Relaxed structures: Fm-3m Al(100) on P213 CoSi(100)

9 cells of Al(100) on 4 of CoSi(100), with [01-1] along [010]; the film is strained by +3.7% and +3.7% in the plane and −3.5% along its normal. The learned potential PET-MAD placed the film on the substrate, for up to three pairs of terminations. DFT then relaxed up to 6 Å on each side of the interface, with the rest of the substrate held and the rest of the film rigid, and the same atoms of each slab alone.

The interface (Al54Co48Si48), relaxed in r2SCAN+rVV10:
150
Lattice="8.7518 0 0 0 8.7518 0 0 0 38.4" pbc="T T F"
Co 0.473 1.757 7.646
Co 4.849 1.757 7.646
Si 2.671 2.561 7.58
Si 7.047 2.561 7.58
Co 0.473 6.132 7.646
Co 4.849 6.132 7.646
Si 2.671 6.937 7.58
Si 7.047 6.937 7.58
Si 0.418 3.941 8.223
Si 4.794 3.941 8.223
Si 0.418 8.317 8.223
Si 4.794 8.317 8.223
Co 2.644 0.418 8.456
Co 7.02 0.418 8.456
Co 2.644 4.793 8.456
Co 7.02 4.793 8.456
Si 3.968 1.772 9.722
Si 8.344 1.772 9.722
Co 1.739 2.651 9.735
Co 6.115 2.651 9.735
Si 3.968 6.148 9.722
Si 8.344 6.148 9.722
Co 1.739 7.027 9.735
Co 6.115 7.027 9.735
Si 1.769 0.405 10.537
Si 6.145 0.405 10.537
Si 1.769 4.781 10.537
Si 6.145 4.781 10.537
Co 3.916 3.902 10.616
Co 8.292 3.902 10.616
Co 3.916 8.278 10.616
Co 8.292 8.278 10.616
Co 0.455 1.722 11.868
Co 4.831 1.722 11.868
Si 2.596 2.591 11.909
Si 6.972 2.591 11.909
Co 0.455 6.098 11.868
Co 4.831 6.098 11.868
Si 2.596 6.967 11.909
Si 6.972 6.967 11.909
Si 0.41 3.966 12.723
Si 4.786 3.966 12.723
Si 0.41 8.342 12.723
Si 4.786 8.342 12.723
Co 2.644 0.456 12.769
Co 7.019 0.456 12.769
Co 2.644 4.832 12.769
Co 7.019 4.832 12.769
Co 1.732 2.644 14.046
Co 6.108 2.644 14.046
Co 1.732 7.019 14.046
Co 6.108 7.019 14.046
Si 3.966 1.778 14.091
Si 8.342 1.778 14.091
Si 3.966 6.154 14.091
Si 8.342 6.154 14.091
Si 1.782 0.402 14.903
Si 6.145 0.406 14.899
Si 1.783 4.79 14.911
Si 6.149 4.79 14.908
Co 8.293 8.286 14.948
Co 3.918 3.922 14.968
Co 8.297 3.921 14.953
Co 3.918 8.287 14.96
Co 0.465 1.724 16.207
Co 4.826 1.723 16.236
Co 0.463 6.1 16.234
Co 4.833 6.099 16.25
Si 2.609 2.595 16.286
Si 6.964 2.606 16.27
Si 2.61 6.961 16.31
Si 6.975 6.968 16.293
Co 2.652 0.438 17.134
Co 7.006 0.443 17.095
Si 0.421 3.964 17.073
Si 4.777 3.969 17.126
Co 7.026 4.841 17.133
Si 0.42 8.312 17.066
Si 4.782 8.323 17.104
Co 2.671 4.833 17.183
Si 8.343 1.784 18.393
Co 1.738 2.644 18.41
Co 6.073 2.659 18.416
Si 3.942 1.783 18.518
Co 1.72 7.009 18.471
Co 6.08 7.009 18.47
Si 3.956 6.133 18.618
Si 8.32 6.16 18.611
Si 1.655 0.456 19.203
Si 6.15 0.453 19.211
Co 8.255 3.879 19.233
Si 1.64 4.804 19.246
Co 8.264 8.383 19.22
Si 6.154 4.812 19.26
Co 3.908 8.346 19.326
Co 3.903 3.895 19.523
Al 8.111 1.788 20.905
Al 5.198 2.034 20.924
Al 2.503 2.06 20.921
Al 2.411 7.534 21.044
Al 5.307 7.553 21.078
Al 8.183 4.707 21.359
Al 8.225 7.642 21.362
Al 2.533 4.737 21.532
Al 5.186 4.723 21.531
Al 1.009 0.416 22.967
Al 3.847 0.398 22.96
Al 6.686 0.399 23.006
Al 0.929 3.207 23.064
Al 6.749 3.203 23.101
Al 0.951 6.227 23.128
Al 6.741 6.235 23.143
Al 3.846 3.166 23.231
Al 3.846 6.337 23.19
Al 8.226 7.716 24.934
Al 2.375 1.788 25.012
Al 5.313 1.781 25.02
Al 8.223 1.793 24.97
Al 2.388 4.736 24.981
Al 5.299 4.738 24.991
Al 8.223 4.729 24.958
Al 2.37 7.705 24.994
Al 5.318 7.705 25.006
Al 0.929 0.361 26.989
Al 3.846 0.361 26.989
Al 6.763 0.361 26.989
Al 0.929 3.278 26.989
Al 3.846 3.278 26.989
Al 6.763 3.278 26.989
Al 0.929 6.195 26.989
Al 3.846 6.195 26.989
Al 6.763 6.195 26.989
Al 2.387 1.818 28.939
Al 5.304 1.818 28.939
Al 8.221 1.818 28.939
Al 2.387 4.736 28.939
Al 5.304 4.736 28.939
Al 8.221 4.736 28.939
Al 2.387 7.653 28.939
Al 5.304 7.653 28.939
Al 8.221 7.653 28.939
Al 0.925 0.357 30.907
Al 3.842 0.357 30.907
Al 6.76 0.357 30.907
Al 0.925 3.275 30.907
Al 3.842 3.275 30.907
Al 6.76 3.275 30.907
Al 0.925 6.192 30.907
Al 3.842 6.192 30.907
Al 6.76 6.192 30.907

The strained slab of Fm-3m Al(100) alone (Al54), relaxed in r2SCAN+rVV10:
54
Lattice="8.7518 0 0 0 8.7518 0 0 0 23.04" pbc="T T F"
Al 2.402 1.822 6.59
Al 5.319 1.822 6.59
Al 8.237 1.822 6.59
Al 2.402 4.739 6.59
Al 5.319 4.739 6.59
Al 8.237 4.739 6.59
Al 2.402 7.657 6.59
Al 5.319 7.657 6.59
Al 8.237 7.657 6.59
Al 0.944 0.364 8.535
Al 3.861 0.364 8.535
Al 6.778 0.364 8.535
Al 0.944 3.281 8.535
Al 3.861 3.281 8.535
Al 6.778 3.281 8.535
Al 0.944 6.198 8.535
Al 3.861 6.198 8.535
Al 6.778 6.198 8.535
Al 2.402 1.823 10.43
Al 5.32 1.823 10.43
Al 8.237 1.823 10.43
Al 2.402 4.74 10.43
Al 5.32 4.74 10.43
Al 8.237 4.74 10.43
Al 2.402 7.657 10.43
Al 5.32 7.657 10.43
Al 8.237 7.657 10.43
Al 0.945 0.365 12.499
Al 3.862 0.365 12.499
Al 6.779 0.365 12.499
Al 0.945 3.282 12.499
Al 3.862 3.282 12.499
Al 6.779 3.282 12.499
Al 0.945 6.199 12.499
Al 3.862 6.199 12.499
Al 6.779 6.199 12.499
Al 2.402 1.823 14.449
Al 5.32 1.823 14.449
Al 8.237 1.823 14.449
Al 2.402 4.74 14.449
Al 5.32 4.74 14.449
Al 8.237 4.74 14.449
Al 2.402 7.657 14.449
Al 5.32 7.657 14.449
Al 8.237 7.657 14.449
Al 0.941 0.361 16.417
Al 3.858 0.361 16.417
Al 6.776 0.361 16.417
Al 0.941 3.279 16.417
Al 3.858 3.279 16.417
Al 6.776 3.279 16.417
Al 0.941 6.196 16.417
Al 3.858 6.196 16.417
Al 6.776 6.196 16.417
